Relaxed surfaces of BiIn3Te2 (I4/mmm)

Miller indices refer to the conventional cell with roughly a = 4.4 Å, c = 19.0 Å. A slab's termination, or an adsorbate's site, needn't be the most stable one. Unless it was free, the lattice is the bulk crystal's, which may come from another functional.

A (115) slab (9 Bi, 27 In and 18 Te atoms), relaxed in r2SCAN+rVV10 with the first 26 atoms held:
54
Lattice="6.2194 0 0 3.1097 24.1559 0 0 0 27.952" pbc="T T F"
In 6.219 7.423 11.587
Te 3.11 7.486 11.64
Bi 3.11 3.071 11.99
In 6.219 3.071 11.99
Te 6.219 22.812 12.34
In 3.11 22.874 12.393
In 3.11 18.5 12.777
Te 6.219 18.563 12.83
In 3.11 14.148 13.18
Bi 6.219 14.148 13.18
Te 6.219 9.733 13.53
In 3.11 9.796 13.582
In 3.11 5.421 13.967
Te 6.219 5.484 14.019
In 3.11 1.069 14.37
Bi 6.219 1.069 14.37
Te 3.11 20.81 14.72
In 6.219 20.873 14.772
In 6.219 16.498 15.157
Te 3.11 16.561 15.209
Bi 3.11 12.146 15.559
In 6.219 12.146 15.559
Te 3.11 7.731 15.91
In 6.219 7.794 15.962
In 6.219 3.42 16.347
Te 3.11 3.482 16.399
Bi 3.11 7.175 7.264
In 6.219 7.2 7.632
Bi 6.219 18.303 8.411
In 3.11 18.311 8.87
In 3.11 9.35 9.312
Te 6.219 9.66 9.303
In 3.11 5.258 9.607
Bi 6.219 4.998 9.689
Te 3.11 20.88 10.292
In 6.219 20.451 10.485
In 6.219 16.387 10.737
Bi 3.11 16.093 10.875
Te 3.11 11.813 10.959
In 6.219 11.756 11.351
In 3.11 23.218 16.636
Bi 6.219 23.224 16.702
Te 6.219 18.822 17.185
In 3.11 18.63 17.398
In 3.11 14.624 17.48
Te 6.219 14.348 17.587
In 3.11 5.644 18.441
Te 6.219 5.813 18.378
Te 6.219 1.265 18.737
In 3.11 1.529 18.688
In 6.219 16.744 19.339
Te 3.11 16.566 19.68
In 6.219 3.671 20.456
Te 3.11 3.624 20.765

A (115) slab (9 Bi, 27 In and 18 Te atoms), relaxed in r2SCAN+rVV10 with the first 24 atoms held:
54
Lattice="6.2194 0 0 3.1097 24.1559 0 0 0 25.975" pbc="T T F"
In 6.219 11.426 10.8
Te 3.11 11.489 10.853
Bi 3.11 7.074 11.203
In 6.219 7.074 11.203
Te 3.11 2.659 11.553
In 6.219 2.722 11.605
In 3.11 22.503 11.99
Te 6.219 22.566 12.042
In 3.11 18.151 12.393
Bi 6.219 18.151 12.393
Te 6.219 13.736 12.743
In 3.11 13.799 12.795
In 3.11 9.424 13.18
Te 6.219 9.487 13.232
In 3.11 5.072 13.582
Bi 6.219 5.072 13.582
Te 6.219 0.657 13.933
In 3.11 0.72 13.985
In 6.219 20.502 14.37
Te 3.11 20.564 14.422
Bi 3.11 16.149 14.772
In 6.219 16.149 14.772
Te 3.11 11.734 15.122
In 6.219 11.797 15.175
Te 3.11 2.454 7.187
In 6.219 2.484 7.402
Bi 6.219 22.13 7.617
In 3.11 22.192 7.905
Te 6.219 13.5 8.401
In 3.11 13.536 8.61
Bi 6.219 9.077 8.919
In 3.11 9.161 8.957
Te 6.219 4.863 9.186
In 3.11 4.552 9.27
In 3.11 0.398 9.383
Te 6.219 0.475 9.727
In 6.219 20.355 10.039
Bi 3.11 20.112 10.104
In 6.219 15.616 10.432
Te 3.11 15.902 10.362
In 6.219 7.601 15.548
Te 3.11 7.29 15.6
In 6.219 2.957 15.801
Bi 3.11 3.076 15.869
Te 6.219 22.866 16.323
In 3.11 22.7 16.49
In 3.11 18.678 16.711
Te 6.219 18.396 16.811
In 3.11 14.079 17.013
Bi 6.219 14.166 17.038
In 3.11 9.667 17.357
Te 6.219 9.753 17.551
In 6.219 20.814 18.517
Te 3.11 20.744 18.817

A (213) slab (6 Bi, 18 In and 12 Te atoms), relaxed in r2SCAN+rVV10 with the first 15 atoms held:
36
Lattice="9.7523 0 0 0.9916 9.7836 0 0 0 25.6798" pbc="T T F"
Bi 8.761 2.077 10.977
Te 5.772 5.345 10.955
Te 2.989 8.593 10.999
In 1.92 1.782 11.911
In 8.761 5.043 11.914
In 5.85 8.303 11.917
Te 4.78 1.492 12.829
Te 1.997 4.74 12.873
Bi 8.761 8.008 12.851
In 7.769 1.189 13.788
In 4.858 4.45 13.791
In 1.92 7.713 13.785
Te 1.006 0.886 14.747
Bi 7.769 4.155 14.725
Te 4.78 7.423 14.703
Bi 0.29 0.216 6.936
Te 4.25 6.586 7.114
In 3.849 9.321 8.205
In 10.018 2.814 8.325
In 6.792 6.511 8.428
Te 6.759 9.383 8.932
Te 3.09 2.726 9.105
Bi 9.693 5.81 9.088
In 9.857 9.017 9.532
In 3.041 5.667 9.632
In 5.81 2.35 10.24
In 1.018 3.877 15.498
In 7.833 7.15 15.5
In 3.76 0.544 16.084
Bi 6.825 0.212 16.573
Te 3.811 3.579 16.752
Te 10.374 6.468 17.024
In 3.502 6.536 17.218
In 0.971 9.376 17.268
In 6.787 3.203 17.562
Te 3.559 9.129 18.548

A (1 1 10) slab (7 Bi, 21 In and 14 Te atoms), relaxed in r2SCAN+rVV10 with the first 25 atoms held:
42
Lattice="6.2194 0 0 0 18.0885 0 0 0 29.2995" pbc="T T F"
In 0 3.62 11.459
Te 3.11 3.662 11.53
Bi 0 14.793 11.997
In 3.11 14.793 11.997
Te 3.11 7.835 12.465
In 0 7.877 12.535
In 3.11 0.947 13.048
Te 0 0.989 13.119
In 0 12.12 13.586
Bi 3.11 12.12 13.586
Te 0 5.162 14.054
In 3.11 5.204 14.124
In 0 16.362 14.637
Te 3.11 16.404 14.708
Bi 0 9.447 15.175
In 3.11 9.447 15.175
Te 3.11 2.489 15.643
In 0 2.531 15.713
In 3.11 13.689 16.226
Te 0 13.731 16.297
In 0 6.774 16.764
Bi 3.11 6.774 16.764
Te 0 17.905 17.232
In 3.11 17.947 17.302
In 0 11.016 17.815
Bi 3.11 4.849 7.256
In 0 4.63 7.666
Bi 0 1.885 8.918
In 3.11 2.29 8.856
In 3.11 6.197 9.924
Te 0 6.518 9.963
Bi 3.11 17.481 10.409
In 0 17.46 10.607
Te 3.11 11.092 17.829
In 0 15.289 18.74
Te 3.11 15.412 18.982
In 3.11 8.532 19.445
Te 0 8.242 19.485
In 3.11 12.61 20.351
Te 0 12.845 20.493
In 0 10.139 21.724
Te 3.11 10.134 22.019

A (116) slab (5 Bi, 15 In and 10 Te atoms), relaxed in r2SCAN+rVV10 with the first 18 atoms held:
30
Lattice="6.2194 0 0 0 13.1328 0 0 0 27.599" pbc="T T F"
In 0 2.088 11.607
Bi 3.11 2.088 11.607
In 0 6.458 11.601
In 0 10.85 11.614
Te 3.11 10.792 11.556
Te 3.11 6.516 11.659
Te 0 8.583 13.745
In 3.11 4.249 13.789
Te 0 4.307 13.847
In 3.11 8.641 13.803
Bi 0 13.011 13.796
In 3.11 13.011 13.796
Te 3.11 6.374 15.933
In 0 2.04 15.978
Te 3.11 2.098 16.036
In 0 6.432 15.992
In 0 10.802 15.985
Bi 3.11 10.802 15.985
Bi 3.11 6.559 7.263
In 0 6.565 7.607
In 3.11 4.474 9.444
Bi 0 4.212 9.485
In 3.11 8.571 9.494
Te 0 8.891 9.463
In 3.11 4.096 18.223
Te 0 4.271 18.216
Te 0 12.879 18.194
In 3.11 13.112 18.166
In 0 1.983 20.126
Te 3.11 1.927 20.403

A (211) slab (12 Bi, 36 In and 24 Te atoms), relaxed in r2SCAN+rVV10 with the first 26 atoms held:
72
Lattice="9.8337 0 0 -3.9335 18.5908 0 0 0 26.1943" pbc="T T F"
In 4.917 0.52 11.141
In -1.967 9.816 11.141
Te 7.867 6.68 11.475
Te 0.983 15.975 11.475
In 7.867 3.678 11.794
In 0.983 12.974 11.794
Bi 7.867 0.624 12.119
Bi 0.983 9.92 12.119
In 0.983 6.865 12.444
In 3.933 16.161 12.444
Te 0.983 3.864 12.764
Te 3.933 13.159 12.764
In 0.983 0.728 13.097
In 3.933 10.024 13.097
Te 3.933 6.888 13.431
Te -2.95 16.183 13.431
In 3.933 3.886 13.75
In 6.884 13.182 13.75
Bi 3.933 0.832 14.075
Bi 6.884 10.128 14.075
In 6.884 7.073 14.4
In 0 16.369 14.4
Te 6.884 4.072 14.719
Te 0 13.367 14.719
In 6.884 0.936 15.053
In 0 10.232 15.053
Te 5.973 6.115 7.422
In 6.099 9.154 7.358
Te -0.836 15.302 7.373
In 6.215 3.214 8.114
Bi -0.81 9.562 8.214
In -0.665 12.569 8.176
Bi 5.972 0.153 8.282
Te 9.111 3.359 8.589
In -1.031 6.356 8.582
In 1.872 15.677 8.618
Te 2.201 12.709 8.683
In 8.79 0.334 9.28
In 2.001 9.617 9.307
Te 5 15.799 9.406
Te 2.068 6.539 9.485
In 1.934 3.55 9.983
In 4.905 12.889 10.022
In -1.931 15.952 10
Bi 1.924 0.404 10.215
In 4.961 6.633 10.175
Bi 4.928 9.761 10.169
Te 4.934 3.653 10.802
Te -1.94 13.006 10.82
Te -0.018 7.099 15.392
Te 2.923 16.337 15.374
Bi -0.011 0.99 16.025
In -0.045 4.119 16.02
Bi 2.993 10.348 15.98
In 2.983 7.202 16.211
In 2.915 13.391 16.194
In 5.913 16.454 16.172
Te 2.849 4.213 16.71
Te 5.817 13.544 16.788
In 2.916 1.135 16.887
In 5.96 10.418 16.915
Te -1.218 16.634 17.512
In 5.948 4.396 17.612
Te 5.64 7.392 17.606
In -0.888 13.666 17.577
Bi -1.055 10.599 17.913
Bi 5.727 1.19 17.981
In 1.648 16.774 18.019
In -1.298 7.538 18.08
In 8.652 1.598 18.836
Te 8.778 4.637 18.772
Te 1.82 14.041 18.821

A (1 1 10) slab (14 Bi, 42 In and 28 Te atoms), relaxed in r2SCAN+rVV10 with the first 32 atoms held:
84
Lattice="6.2194 0 0 0 36.177 0 0 0 25.5834" pbc="T T F"
Te 0 10.508 10.876
In 3.11 10.55 10.946
Te 0 28.597 10.876
In 3.11 28.639 10.946
In 0 3.62 11.459
Te 3.11 3.662 11.53
In 0 21.708 11.459
Te 3.11 21.75 11.53
Bi 0 14.793 11.997
In 3.11 14.793 11.997
Bi 0 32.881 11.997
In 3.11 32.881 11.997
Te 3.11 7.835 12.465
In 0 7.877 12.535
Te 3.11 25.924 12.465
In 0 25.966 12.535
In 3.11 0.947 13.048
In 3.11 19.035 13.048
Te 0 0.989 13.119
Te 0 19.077 13.119
In 0 12.12 13.586
Bi 3.11 12.12 13.586
In 0 30.208 13.586
Bi 3.11 30.208 13.586
Te 0 5.162 14.054
In 3.11 5.204 14.124
Te 0 23.251 14.054
In 3.11 23.293 14.124
In 0 16.362 14.637
In 0 34.451 14.637
Te 3.11 16.404 14.708
Te 3.11 34.493 14.708
Bi 3.11 4.82 7.272
Te 0 15.738 7.509
Te 0 33.798 7.544
In 0 4.619 7.58
In 3.11 15.74 7.953
In 3.11 33.8 7.995
In 0 8.939 8.244
Te 3.11 27.148 8.309
Te 3.11 9.133 8.367
In 0 26.913 8.394
Bi 0 1.925 8.916
In 3.11 2.314 8.897
Bi 0 20.144 8.856
In 3.11 20.106 9.011
Te 3.11 31.12 9.231
Te 3.11 13.083 9.265
In 0 13.376 9.342
In 0 31.421 9.359
In 3.11 6.538 9.728
Te 0 24.298 9.887
In 3.11 24.604 9.865
Te 0 6.364 10.035
In 0 17.372 10.029
In 0 35.309 10.127
Bi 3.11 35.662 10.42
Bi 3.11 17.424 10.495
Bi 0 27.577 15.088
Bi 0 9.339 15.164
Te 3.11 2.459 15.549
In 3.11 9.692 15.457
In 3.11 27.629 15.554
In 0 20.397 15.719
Te 3.11 20.703 15.696
In 0 2.286 15.856
In 3.11 13.579 16.224
In 3.11 31.625 16.241
Te 0 31.918 16.319
Te 0 13.881 16.352
In 0 24.895 16.573
In 0 6.51 16.687
Bi 3.11 6.899 16.668
Bi 3.11 24.856 16.728
In 3.11 18.088 17.19
Te 0 35.868 17.217
Te 0 17.853 17.274
In 3.11 36.062 17.34
In 0 11.201 17.589
In 0 29.261 17.631
In 3.11 4.205 18.003
Te 3.11 11.203 18.039
Te 3.11 29.263 18.074
Bi 0 4.004 18.312

A (113) slab (8 Bi, 24 In and 16 Te atoms), relaxed in r2SCAN+rVV10 with the first 24 atoms held:
48
Lattice="6.2194 0 0 3.1097 20.7071 0 0 0 26.9573" pbc="T T F"
Te 6.219 2.635 11.362
In 3.11 2.708 11.399
In 6.219 9.593 11.39
Te 3.11 9.666 11.427
In 3.11 16.504 11.394
Bi 6.219 16.504 11.394
Te 6.219 12.288 12.75
Bi 3.11 5.45 12.782
In 6.219 5.45 12.782
In 3.11 12.361 12.787
In 6.219 19.246 12.778
Te 3.11 19.319 12.815
Te 3.11 1.234 14.138
In 6.219 1.307 14.175
In 3.11 8.192 14.166
Te 6.219 8.265 14.203
Bi 3.11 15.103 14.171
In 6.219 15.103 14.171
Te 3.11 10.887 15.526
In 3.11 4.049 15.559
Bi 6.219 4.049 15.559
In 6.219 10.96 15.563
In 3.11 17.845 15.554
Te 6.219 17.918 15.591
Bi 3.108 8.446 7.195
In 6.218 8.522 7.656
Te 6.219 11.335 8.482
In 3.109 10.982 8.739
Bi 3.109 17.949 8.692
In 6.22 18.169 8.858
Te 3.108 0.225 9.847
In 3.105 7.073 9.895
Te 3.109 13.732 9.907
Bi 6.213 6.79 10.099
In 3.109 20.585 10.113
In 6.218 13.729 10.156
In 3.11 13.72 16.85
In 6.219 6.94 16.862
Bi 6.22 13.688 16.926
Te 3.108 6.681 17.035
Te 3.11 20.568 16.99
In 6.22 20.462 17.213
In 3.109 9.41 18.176
In 6.22 16.524 18.216
Te 6.219 9.457 18.375
Te 3.11 16.266 18.409
In 3.11 19.005 19.543
Te 6.22 18.908 19.907
